Relaxed structures: Pm-3m CsBr(110) on Ia-3 Dy2O3(110)

6 cells of CsBr(110) on 2 of Dy2O3(110), with [1-12] along [001]; the film is strained by +1.0% and +1.0% in the plane and −0.5% along its normal. The learned potential PET-MAD placed the film on the substrate, for up to three pairs of terminations. DFT then relaxed up to 6 Å on each side of the interface, with the rest of the substrate held and the rest of the film rigid, and the same atoms of each slab alone.

The interface (36 Br, 36 Cs, 80 Dy and 120 O atoms), relaxed in r2SCAN+rVV10:
272
Lattice="6.1025 8.6302 0 -12.205 8.6302 0 0 0 48" pbc="T T F"
O 0.855 4.252 6.503
O -2.197 12.883 6.503
O -8.381 10.965 6.565
O 0.773 10.965 6.565
O -2.51 5.915 6.721
Dy -7.895 8.844 6.69
Dy 1.259 8.844 6.69
O -5.561 14.545 6.721
O -6.71 6.97 6.761
O 2.444 6.97 6.761
Dy 1.538 2.22 6.87
Dy -4.55 6.518 6.899
Dy 4.603 6.518 6.899
Dy -1.514 10.85 6.87
Dy -1.242 4.162 7.047
Dy -4.293 12.792 7.047
O -0.663 1.954 7.073
O -9.94 8.647 7.112
O -0.786 8.647 7.112
O -3.714 10.584 7.073
Dy -7.433 5.336 8.214
Dy 1.72 5.336 8.214
O -5.121 5.219 8.492
Dy -1.712 7.254 8.528
O -3.91 7.819 8.452
O 5.244 7.819 8.452
O -6.963 9.442 8.514
O 2.191 9.442 8.514
O -8.172 13.849 8.492
Dy -4.764 15.884 8.528
Dy -7.804 11.621 8.604
Dy 1.349 11.621 8.604
O -2.562 3.377 8.749
O -0.466 5.39 8.749
O -5.613 12.008 8.749
O -3.517 14.021 8.749
O 2.08 3.1 8.789
O -0.971 11.73 8.789
Dy -1.689 1.255 8.854
Dy -4.74 9.885 8.854
O -7.102 6.427 10.24
O 2.052 6.427 10.24
O -9.888 8.53 10.165
O -0.734 8.53 10.165
Dy -4.781 6.618 10.284
Dy 4.372 6.618 10.284
O -0.462 2.306 10.429
O -3.514 10.936 10.429
Dy -1.512 4.323 10.504
Dy -7.633 8.63 10.516
Dy 1.521 8.63 10.516
Dy -4.564 12.954 10.504
O -2.577 6.33 10.568
O -5.628 14.96 10.568
Dy -10.474 10.652 10.732
Dy -1.32 10.652 10.732
O -8.157 10.84 10.732
O 0.997 10.84 10.732
O -5.364 8.703 10.827
O 3.79 8.703 10.827
Dy -10.483 7.412 12.129
Dy -1.329 7.412 12.129
O -2.576 3.229 12.205
O -5.106 5.572 12.215
O -5.628 11.86 12.205
O -8.157 14.202 12.215
O -0.475 5.247 12.293
O -3.526 13.878 12.293
Dy -1.329 1.357 12.37
O 2.054 3.459 12.446
Dy -7.431 5.672 12.37
Dy 1.722 5.672 12.37
Dy -4.38 9.987 12.37
O -0.997 12.089 12.446
O -8.301 7.831 12.524
O 0.852 7.831 12.524
O -11.353 9.435 12.535
O -2.199 9.435 12.535
Dy -4.774 3.375 12.611
Dy -7.825 12.006 12.611
O -5.25 8.624 13.919
O 3.904 8.624 13.919
Dy -1.722 4.454 13.998
O -2.324 6.708 14.007
Dy -4.774 13.084 13.998
O -5.375 15.338 14.007
O -8.427 10.47 14.15
O 0.727 10.47 14.15
Dy 1.526 2.158 14.238
Dy -4.577 6.473 14.238
Dy 4.577 6.473 14.238
Dy -1.526 10.788 14.238
O -0.727 2.476 14.327
O -3.779 11.106 14.327
O -6.83 6.237 14.47
O 2.324 6.237 14.47
Dy -7.431 8.491 14.479
Dy 1.722 8.491 14.479
O -3.904 4.321 14.558
O -6.955 12.951 14.558
Dy -1.329 0.94 15.866
O 2.199 3.51 15.942
Dy -4.38 9.57 15.866
O -0.852 12.14 15.942
O -0.852 5.114 15.952
O -11.208 9.486 16.03
O -2.054 9.486 16.03
O -3.904 13.744 15.952
Dy -1.722 7.273 16.107
Dy -7.825 11.588 16.107
Dy 1.329 11.588 16.107
Dy -4.774 15.904 16.107
O -8.679 7.698 16.183
O 0.475 7.698 16.183
Dy -7.825 5.533 16.348
Dy 1.329 5.533 16.348
O -4.048 7.374 16.261
O 5.106 7.374 16.261
O -6.577 9.716 16.272
O 2.576 9.716 16.272
O -0.997 2.112 17.744
Dy 1.329 2.297 17.735
O -3.779 4.233 17.655
O -4.048 10.743 17.744
Dy -1.722 10.927 17.735
O -6.83 12.863 17.655
O -6.577 6.612 17.887
O 2.576 6.612 17.887
Dy -1.526 4.315 17.975
Dy -7.628 8.63 17.975
Dy 1.526 8.63 17.975
Dy -4.577 12.945 17.975
O -8.679 10.648 18.064
O 0.475 10.648 18.064
Dy -4.38 6.334 18.216
O -2.054 6.518 18.206
Dy -7.431 14.964 18.216
O -5.106 15.148 18.206
O 0.727 4.397 18.295
O -2.324 13.028 18.295
Dy -4.367 3.098 19.605
Dy -7.415 11.755 19.579
O -8.707 7.531 19.666
O 0.479 7.535 19.676
O -11.199 9.844 19.698
O -2.069 9.896 19.683
Dy -1.323 1.367 19.832
Dy -7.426 5.667 19.813
O -6.576 9.559 19.752
O 2.592 9.559 19.768
Dy -4.394 9.99 19.842
Dy 1.745 5.658 19.859
O -4.039 7.769 19.908
O 5.112 7.786 19.923
O -2.173 3.558 20.021
O -5.256 5.1 19.977
Dy -1.731 7.726 20.017
O -5.234 12.165 20.048
O -8.289 13.781 20.017
Dy -4.804 16.285 20.09
Dy -7.829 8.726 21.445
O -8.468 10.974 21.366
O 0.692 10.984 21.441
O -2.205 12.95 21.395
O 0.915 4.269 21.482
Dy 1.354 8.742 21.473
O -2.267 6.219 21.615
O -6.806 6.785 21.735
Dy -1.551 10.824 21.725
O -5.431 14.778 21.722
Dy -4.594 6.405 21.757
Dy 4.506 6.576 21.837
O 2.27 6.75 21.829
Dy -10.686 10.725 21.751
O -0.738 1.97 21.93
Dy -1.33 4.233 22
O -0.842 8.678 22.035
O -3.807 10.504 21.974
O -10.014 8.571 22.132
Dy -4.396 12.778 22.124
Dy -1.315 13.874 23.229
Dy 1.775 5.093 23.331
O -3.86 7.769 23.346
O 2.3 9.436 23.344
O -6.932 9.467 23.299
Dy -7.803 11.581 23.321
O -8.194 13.685 23.265
O -2.692 3.401 23.438
O -5.183 5.029 23.352
Dy -1.739 7.345 23.364
O 5.307 7.993 23.508
Dy 1.227 11.503 23.5
Dy -4.823 15.813 23.514
Dy -1.807 1.375 23.687
Dy -4.871 9.679 23.681
O -10.002 11.521 23.71
O -1.041 11.704 23.684
O -3.442 14.152 23.671
O -0.336 5.748 23.798
O -5.563 11.826 23.762
Cs -3.864 5.481 25.88
Br -7.034 7.275 26.059
Br -3.101 9.158 26.188
Cs -9.937 9.911 26.219
Br -0.97 2.649 26.275
Br 1.029 10.559 26.431
Cs -2.157 12.553 26.359
Br 2.794 4.769 26.542
Cs 3.951 7.97 26.465
Br -5.089 15.195 26.504
Cs 0.027 6.948 26.613
Cs -6.109 11.882 26.592
Cs -5.136 8.246 29.2
Cs -3.07 2.585 29.337
Br -2.063 6.167 29.335
Cs 0.925 3.885 29.43
Br -6.115 4.718 29.409
Cs -9.088 6.925 29.351
Cs -1.05 9.836 29.427
Br -8.114 10.513 29.365
Br -0.02 0.381 29.491
Br 1.979 7.611 29.5
Br -4.089 11.952 29.451
Cs -7.176 14.164 29.557
Br -1.045 3.293 32.401
Br 3.023 4.732 32.401
Cs -4.096 5.451 32.401
Cs -0.028 6.889 32.401
Br -7.147 7.609 32.401
Cs 4.041 8.328 32.401
Br -3.079 9.047 32.401
Cs -10.199 9.766 32.401
Br 0.989 10.485 32.401
Cs -6.13 11.204 32.401
Cs -2.062 12.643 32.401
Br -5.113 14.8 32.401
Br -0.028 0.417 35.406
Cs -3.079 2.574 35.406
Cs 0.989 4.013 35.406
Br -6.13 4.732 35.406
Br -2.062 6.17 35.406
Cs -9.181 6.889 35.406
Br 2.006 7.609 35.406
Cs -5.113 8.328 35.406
Cs -1.045 9.766 35.406
Br -8.164 10.485 35.406
Br -4.096 11.924 35.406
Cs -7.147 14.081 35.406
Br -1.046 3.287 38.426
Br 3.023 4.725 38.426
Cs -4.093 5.464 38.421
Cs -0.025 6.903 38.421
Br -7.148 7.602 38.426
Cs 4.044 8.341 38.421
Br -3.08 9.04 38.426
Cs -10.195 9.779 38.421
Br 0.988 10.478 38.426
Cs -6.127 11.218 38.421
Cs -2.059 12.656 38.421
Br -5.114 14.793 38.426
Br -0.028 0.414 41.427
Cs -3.076 2.576 41.415
Cs 0.992 4.014 41.415
Br -6.13 4.729 41.427
Br -2.062 6.168 41.427
Cs -9.179 6.891 41.415
Br 2.006 7.606 41.427
Cs -5.111 8.329 41.415
Cs -1.042 9.767 41.415
Br -8.165 10.483 41.427
Br -4.096 11.921 41.427
Cs -7.145 14.083 41.415

The strained slab of Pm-3m CsBr(110) alone (36 Br and 36 Cs atoms), relaxed in r2SCAN+rVV10:
72
Lattice="6.1025 8.6302 0 -12.205 8.6302 0 0 0 28.8" pbc="T T F"
Br -1.053 3.284 6.864
Br 3.02 4.718 6.868
Cs -4.099 5.445 6.884
Cs -0.03 6.89 6.884
Br -7.156 7.6 6.862
Cs 4.04 8.324 6.887
Br -3.08 9.037 6.864
Cs -10.198 9.773 6.88
Br 0.983 10.475 6.87
Cs -6.13 11.195 6.884
Cs -2.065 12.641 6.879
Br -5.126 14.794 6.87
Br -0.029 0.415 9.871
Cs -3.082 2.575 9.88
Cs 0.991 4.008 9.884
Br -6.137 4.726 9.866
Br -2.064 6.161 9.869
Cs -9.189 6.888 9.882
Br 2.003 7.602 9.872
Cs -5.113 8.323 9.881
Cs -1.046 9.759 9.886
Br -8.166 10.479 9.872
Br -4.105 11.916 9.872
Cs -7.144 14.081 9.885
Br -1.049 3.288 12.912
Br 3.019 4.726 12.912
Cs -4.1 5.446 12.912
Cs -0.032 6.884 12.912
Br -7.151 7.603 12.912
Cs 4.037 8.322 12.912
Br -3.083 9.042 12.912
Cs -10.203 9.761 12.912
Br 0.985 10.48 12.912
Cs -6.134 11.199 12.912
Cs -2.066 12.638 12.912
Br -5.117 14.795 12.912
Br -0.032 0.411 15.917
Cs -3.083 2.569 15.917
Cs 0.985 4.007 15.917
Br -6.134 4.726 15.917
Br -2.066 6.165 15.917
Cs -9.186 6.884 15.917
Br 2.002 7.603 15.917
Cs -5.117 8.322 15.917
Cs -1.049 9.761 15.917
Br -8.168 10.48 15.917
Br -4.1 11.918 15.917
Cs -7.151 14.076 15.917
Br -1.05 3.281 18.937
Br 3.019 4.72 18.937
Cs -4.097 5.459 18.932
Cs -0.029 6.897 18.932
Br -7.152 7.596 18.937
Cs 4.04 8.336 18.932
Br -3.084 9.035 18.937
Cs -10.2 9.774 18.932
Br 0.984 10.473 18.937
Cs -6.131 11.213 18.932
Cs -2.063 12.651 18.932
Br -5.118 14.788 18.937
Br -0.032 0.409 21.938
Cs -3.08 2.57 21.926
Cs 0.988 4.009 21.926
Br -6.135 4.724 21.938
Br -2.066 6.162 21.938
Cs -9.183 6.885 21.926
Br 2.002 7.601 21.938
Cs -5.115 8.324 21.926
Cs -1.046 9.762 21.926
Br -8.169 10.477 21.938
Br -4.1 11.916 21.938
Cs -7.149 14.077 21.926

The interface (36 Br, 36 Cs, 80 Dy and 120 O atoms), relaxed in r2SCAN+rVV10:
272
Lattice="6.1025 8.6302 0 -12.205 8.6302 0 0 0 48" pbc="T T F"
O -7.06 9.449 6.548
O 2.094 9.449 6.548
O -5.233 5.131 6.631
Dy 1.732 5.115 6.592
O -3.74 7.994 6.559
O 5.414 7.994 6.559
Dy -1.32 13.746 6.592
O -8.284 13.761 6.631
O -0.434 5.513 6.757
Dy -1.75 7.255 6.81
Dy -7.833 11.553 6.793
Dy 1.32 11.553 6.793
O -3.485 14.143 6.757
Dy -4.801 15.885 6.81
O 2.042 3.065 6.881
O -2.672 3.267 6.944
O -1.009 11.695 6.881
O -5.723 11.897 6.944
Dy -4.907 9.812 6.97
Dy 4.247 9.812 6.97
Dy -4.766 6.594 8.174
Dy 4.388 6.594 8.174
O -9.911 8.537 8.178
O -0.758 8.537 8.178
O -7.12 6.392 8.305
O 2.034 6.392 8.305
Dy -1.495 4.277 8.429
Dy -4.546 12.907 8.429
O -0.49 2.267 8.463
Dy -7.655 8.612 8.495
Dy 1.499 8.612 8.495
O -3.541 10.897 8.463
O -2.559 6.322 8.582
O -5.611 14.952 8.582
O -5.421 8.723 8.83
O 3.733 8.723 8.83
Dy -10.522 10.642 8.781
Dy -1.368 10.642 8.781
O -8.19 10.804 8.82
O 0.964 10.804 8.82
O -2.567 3.245 10.244
O -5.09 5.603 10.221
Dy -1.329 7.393 10.195
O -5.618 11.875 10.244
O -8.141 14.234 10.221
Dy -4.38 16.023 10.195
O -0.474 5.253 10.327
O -3.526 13.883 10.327
Dy -1.348 1.363 10.407
Dy -7.429 5.671 10.422
Dy 1.725 5.671 10.422
Dy -4.399 9.993 10.407
O 2.048 3.466 10.492
O -1.004 12.096 10.492
Dy -4.761 3.39 10.645
O -8.321 7.826 10.566
O 0.833 7.826 10.566
O -11.358 9.418 10.582
O -2.204 9.418 10.582
Dy -7.813 12.021 10.645
Dy -1.722 4.454 12.036
O -2.324 6.708 12.046
O -5.25 8.624 11.957
O 3.904 8.624 11.957
Dy -4.774 13.084 12.036
O -5.375 15.338 12.046
O -8.427 10.47 12.189
O 0.727 10.47 12.189
Dy 1.526 2.158 12.277
Dy -4.577 6.473 12.277
Dy 4.577 6.473 12.277
Dy -1.526 10.788 12.277
O -0.727 2.476 12.366
O -3.779 11.106 12.366
O -6.83 6.237 12.508
O 2.324 6.237 12.508
Dy -7.431 8.491 12.518
Dy 1.722 8.491 12.518
O -3.904 4.321 12.597
O -6.955 12.951 12.597
Dy -1.329 0.94 13.905
Dy -4.38 9.57 13.905
O 2.199 3.51 13.98
O -0.852 5.114 13.991
O -0.852 12.14 13.98
O -3.904 13.744 13.991
Dy -1.722 7.273 14.146
O -11.208 9.486 14.069
O -2.054 9.486 14.069
Dy -7.825 11.588 14.146
Dy 1.329 11.588 14.146
Dy -4.774 15.904 14.146
O -8.679 7.698 14.222
O 0.475 7.698 14.222
O -4.048 7.374 14.3
O 5.106 7.374 14.3
O -6.577 9.716 14.311
O 2.576 9.716 14.311
Dy -7.825 5.533 14.386
Dy 1.329 5.533 14.386
O -3.779 4.233 15.694
O -6.83 12.863 15.694
O -0.997 2.112 15.783
Dy 1.329 2.297 15.773
O -4.048 10.743 15.783
Dy -1.722 10.927 15.773
O -6.577 6.612 15.926
O 2.576 6.612 15.926
Dy -1.526 4.315 16.014
Dy -7.628 8.63 16.014
Dy 1.526 8.63 16.014
Dy -4.577 12.945 16.014
O -8.679 10.648 16.103
O 0.475 10.648 16.103
O -2.054 6.518 16.245
O -5.106 15.148 16.245
O 0.727 4.397 16.334
Dy -4.38 6.334 16.255
O -2.324 13.028 16.334
Dy -7.431 14.964 16.255
Dy -4.38 3.097 17.642
Dy -7.432 11.727 17.642
O -8.679 7.545 17.718
O 0.475 7.545 17.718
O -11.208 9.887 17.728
O -2.054 9.887 17.728
O -6.577 9.563 17.806
O 2.576 9.563 17.806
Dy -1.329 1.357 17.883
Dy -7.431 5.672 17.883
Dy 1.722 5.672 17.883
Dy -4.38 9.987 17.883
O -2.199 3.516 18.037
O -5.25 5.12 18.048
O -4.048 7.774 17.959
O 5.106 7.774 17.959
O -5.25 12.146 18.037
O -8.301 13.75 18.048
Dy -10.876 7.691 18.123
Dy -1.722 7.691 18.123
O 0.831 4.319 19.44
O -2.197 12.941 19.436
Dy -7.836 8.77 19.491
Dy 1.335 8.782 19.538
O -8.432 11.016 19.503
O 0.738 11.029 19.548
O -2.314 6.155 19.684
Dy -4.564 6.47 19.728
Dy 4.575 6.476 19.725
Dy -1.531 10.775 19.741
O -5.377 14.79 19.674
O -6.822 6.793 19.836
O 2.321 6.805 19.825
Dy -10.674 10.786 19.755
O -0.722 1.921 19.999
Dy -1.325 4.162 19.975
O -3.789 10.554 19.988
Dy -4.362 12.811 19.955
O -10.026 8.618 20.068
O -0.853 8.632 20.081
Dy -7.378 5.266 21.397
Dy 1.727 5.303 21.403
O -6.957 9.437 21.419
O -5.098 5.167 21.502
O -3.916 7.849 21.468
O 5.234 7.806 21.477
O 2.238 9.477 21.524
O -8.185 13.818 21.48
Dy -7.777 11.624 21.605
O -2.57 3.364 21.747
Dy -1.706 7.259 21.707
Dy 1.295 11.582 21.692
O -5.566 12.058 21.727
Dy -4.804 15.942 21.681
O 2.109 3.09 21.762
O -0.503 5.352 21.834
O -1.009 11.647 21.776
O -3.503 14.093 21.776
Dy -1.613 1.244 21.997
Dy -4.772 9.877 21.957
O -9.971 8.729 23.04
O 2.061 6.577 23.146
Dy -4.777 6.728 23.123
Dy 4.322 6.663 23.138
O -7.051 6.447 23.214
O -0.652 8.543 23.157
Dy -7.689 8.601 23.31
O -3.478 11.009 23.317
Dy -4.415 13.005 23.33
Dy -1.606 4.315 23.358
O -0.344 2.467 23.451
O -2.702 6.173 23.463
Dy 1.663 8.709 23.494
Dy -1.351 10.489 23.588
O -8.075 10.823 23.616
O -5.826 14.644 23.626
Dy -10.294 10.748 23.654
O -5.523 8.701 23.785
O 3.875 8.71 23.762
O 0.834 10.856 23.776
Cs -0.401 6.58 25.854
Cs -6.014 10.741 25.933
Br 2.142 3.95 25.995
Br -3.034 13.098 26.068
Cs -0.822 1.563 26.151
Br -3.01 4.275 26.227
Br -9.03 8.665 26.289
Br -2.716 9.123 26.257
Cs -6.185 6.577 26.396
Cs -5.859 15.224 26.45
Br 2.377 8.424 26.588
Cs 0.19 11.063 26.761
Cs -9.331 10.892 29.161
Br -6.226 13.014 29.243
Cs -3.04 6.639 29.297
Br -6.152 8.746 29.292
Cs -3.179 10.927 29.325
Br -0.189 4.382 29.382
Br -6.176 4.551 29.448
Cs 2.803 6.431 29.376
Cs -9.224 6.609 29.423
Br 5.971 8.659 29.399
Cs -3.102 2.227 29.486
Br -0.14 8.775 29.521
Cs -0.114 2.261 32.361
Br -3.165 4.418 32.361
Br 2.938 4.418 32.361
Cs -6.216 6.576 32.361
Cs -0.114 6.576 32.361
Br -9.268 8.734 32.361
Br -3.165 8.734 32.361
Br 2.938 8.734 32.361
Cs -6.216 10.891 32.361
Cs -0.114 10.891 32.361
Br -3.165 13.049 32.361
Cs -6.216 15.206 32.361
Br -0.114 0.103 35.366
Cs -3.165 2.261 35.366
Br -6.216 4.418 35.366
Br -0.114 4.418 35.366
Cs -9.268 6.576 35.366
Cs -3.165 6.576 35.366
Cs 2.938 6.576 35.366
Br -6.216 8.734 35.366
Br -0.114 8.734 35.366
Cs -9.268 10.891 35.366
Cs -3.165 10.891 35.366
Br -6.216 13.049 35.366
Cs -0.102 2.268 38.381
Br -3.171 4.415 38.386
Br 2.931 4.415 38.386
Cs -6.205 6.583 38.381
Cs -0.102 6.583 38.381
Br -9.274 8.731 38.386
Br -3.171 8.731 38.386
Br 2.931 8.731 38.386
Cs -6.205 10.899 38.381
Cs -0.102 10.899 38.381
Br -3.171 13.046 38.386
Cs -6.205 15.214 38.381
Br -0.116 0.102 41.387
Cs -3.165 2.264 41.375
Br -6.219 4.417 41.387
Br -0.116 4.417 41.387
Cs -9.267 6.579 41.375
Cs -3.165 6.579 41.375
Cs 2.938 6.579 41.375
Br -6.219 8.732 41.387
Br -0.116 8.732 41.387
Cs -9.267 10.894 41.375
Cs -3.165 10.894 41.375
Br -6.219 13.047 41.387
